Relaxed structures from a DFT study of P on Ru's site at the coherent twin boundary on (111) in Ru (Fm-3m)

They can include metastable forms and reference structures, such as a clean host or a free molecule. Learned potentials proposed many of the starting structures, and made any amorphous part.

A guest at one site (PRu191), relaxed in r2SCAN:
192
Lattice="8.0305 -4.6364 0 0 9.2729 0 0 0 34.8831" pbc="T T T"
Ru 4.015 -2.318 0.041
Ru 6.681 -2.299 0.041
P 0 0 0.041
Ru 2.699 0 0.041
Ru 5.354 0 0.041
Ru 1.35 2.337 0.041
Ru 4.015 2.318 0.041
Ru 6.681 2.299 0.041
Ru 0 4.636 0.041
Ru 2.677 4.636 0.041
Ru 5.332 4.636 0.041
Ru 1.35 6.935 0.041
Ru 5.359 -3.094 2.227
Ru 1.349 -0.779 2.241
Ru 4.012 -0.775 2.233
Ru 6.696 -0.774 2.233
Ru 2.672 1.543 2.227
Ru 5.353 1.549 2.233
Ru 0 1.557 2.241
Ru 1.335 3.863 2.233
Ru 4.018 3.861 2.233
Ru 6.682 3.858 2.241
Ru 0 6.188 2.227
Ru 2.678 6.186 2.233
Ru 6.698 -3.867 4.401
Ru 2.665 -1.539 4.366
Ru 5.348 -1.54 4.403
Ru 1.332 0.769 4.401
Ru 4.023 0.775 4.403
Ru 6.69 0.765 4.403
Ru 0 3.077 4.366
Ru 2.682 3.096 4.403
Ru 5.366 3.098 4.366
Ru 1.341 5.402 4.403
Ru 4.008 5.411 4.403
Ru 0 7.734 4.401
Ru 4.02 -2.321 6.626
Ru 6.688 -2.319 6.623
Ru 0 0 6.626
Ru 2.678 0.003 6.623
Ru 5.354 0 6.615
Ru 1.342 2.318 6.623
Ru 4.011 2.316 6.626
Ru 6.694 2.315 6.623
Ru 0 4.641 6.626
Ru 2.677 4.636 6.615
Ru 5.352 4.64 6.623
Ru 1.336 6.952 6.623
Ru 5.354 -3.091 8.758
Ru 1.339 -0.773 8.762
Ru 4.016 -0.773 8.76
Ru 6.692 -0.772 8.76
Ru 0 1.546 8.762
Ru 2.677 1.546 8.758
Ru 5.353 1.545 8.76
Ru 1.339 3.864 8.76
Ru 4.015 3.864 8.76
Ru 6.692 3.864 8.762
Ru 0 6.182 8.758
Ru 2.677 6.182 8.76
Ru 4.014 -2.318 10.898
Ru 6.692 -2.317 10.897
Ru 0 0 10.898
Ru 2.677 0 10.897
Ru 5.354 0 10.895
Ru 1.338 2.319 10.897
Ru 4.016 2.319 10.898
Ru 6.691 2.318 10.897
Ru 0 4.635 10.898
Ru 2.677 4.636 10.895
Ru 5.353 4.636 10.897
Ru 1.339 6.954 10.897
Ru 6.692 -3.864 13.125
Ru 2.676 -1.545 13.124
Ru 5.353 -1.546 13.125
Ru 1.338 0.773 13.125
Ru 4.015 0.774 13.125
Ru 6.693 0.772 13.125
Ru 0 3.09 13.124
Ru 2.678 3.091 13.125
Ru 5.354 3.091 13.124
Ru 1.338 5.409 13.125
Ru 4.015 5.41 13.125
Ru 0 7.727 13.125
Ru 5.353 -3.091 15.29
Ru 1.338 -0.773 15.291
Ru 4.016 -0.773 15.291
Ru 6.692 -0.772 15.291
Ru 0 1.545 15.291
Ru 2.677 1.546 15.29
Ru 5.353 1.545 15.291
Ru 1.339 3.864 15.291
Ru 4.015 3.864 15.291
Ru 6.692 3.864 15.291
Ru 0 6.182 15.29
Ru 2.677 6.182 15.291
Ru 4.015 -2.318 17.482
Ru 6.692 -2.318 17.482
Ru 0 0 17.482
Ru 2.677 0 17.482
Ru 5.354 0 17.482
Ru 1.338 2.318 17.482
Ru 4.015 2.318 17.482
Ru 6.692 2.318 17.482
Ru 0 4.636 17.482
Ru 2.677 4.636 17.482
Ru 5.354 4.636 17.482
Ru 1.338 6.955 17.482
Ru 6.692 -3.864 19.674
Ru 2.677 -1.546 19.675
Ru 5.353 -1.545 19.674
Ru 1.338 0.773 19.674
Ru 4.016 0.773 19.674
Ru 6.692 0.772 19.674
Ru 0 3.091 19.675
Ru 2.677 3.091 19.674
Ru 5.353 3.091 19.675
Ru 1.339 5.409 19.674
Ru 4.015 5.409 19.674
Ru 0 7.728 19.674
Ru 5.354 -3.091 21.84
Ru 1.338 -0.773 21.84
Ru 4.015 -0.774 21.84
Ru 6.693 -0.772 21.84
Ru 0 1.546 21.84
Ru 2.676 1.545 21.84
Ru 5.353 1.546 21.84
Ru 1.338 3.864 21.84
Ru 4.015 3.863 21.84
Ru 6.692 3.864 21.84
Ru 0 6.182 21.84
Ru 2.678 6.182 21.84
Ru 4.016 -2.319 24.066
Ru 6.691 -2.318 24.068
Ru 0 0 24.066
Ru 2.677 0 24.068
Ru 5.354 0 24.07
Ru 1.339 2.318 24.068
Ru 4.014 2.318 24.066
Ru 6.692 2.317 24.068
Ru 0 4.638 24.066
Ru 2.677 4.636 24.07
Ru 5.353 4.637 24.068
Ru 1.338 6.954 24.068
Ru 6.692 -3.864 26.203
Ru 2.677 -1.546 26.207
Ru 5.353 -1.545 26.204
Ru 1.339 0.773 26.203
Ru 4.016 0.773 26.204
Ru 6.692 0.772 26.204
Ru 0 3.091 26.207
Ru 2.677 3.091 26.204
Ru 5.354 3.091 26.207
Ru 1.339 5.409 26.204
Ru 4.015 5.409 26.204
Ru 0 7.727 26.203
Ru 4.011 -2.316 28.339
Ru 6.694 -2.315 28.342
Ru 0 0 28.339
Ru 2.678 -0.003 28.342
Ru 5.354 0 28.35
Ru 1.336 2.321 28.342
Ru 4.02 2.321 28.339
Ru 6.688 2.319 28.342
Ru 0 4.632 28.339
Ru 2.677 4.636 28.35
Ru 5.352 4.633 28.342
Ru 1.342 6.955 28.342
Ru 5.366 -3.098 30.599
Ru 1.332 -0.769 30.564
Ru 4.023 -0.775 30.562
Ru 6.69 -0.765 30.562
Ru 0 1.538 30.564
Ru 2.665 1.539 30.599
Ru 5.348 1.54 30.562
Ru 1.341 3.871 30.562
Ru 4.008 3.862 30.562
Ru 6.698 3.867 30.564
Ru 0 6.196 30.599
Ru 2.682 6.176 30.562
Ru 6.682 -3.858 32.724
Ru 2.672 -1.543 32.738
Ru 5.353 -1.549 32.732
Ru 1.349 0.779 32.724
Ru 4.012 0.775 32.732
Ru 6.696 0.774 32.732
Ru 0 3.085 32.738
Ru 2.678 3.087 32.732
Ru 5.359 3.094 32.738
Ru 1.335 5.41 32.732
Ru 4.018 5.412 32.732
Ru 0 7.715 32.724
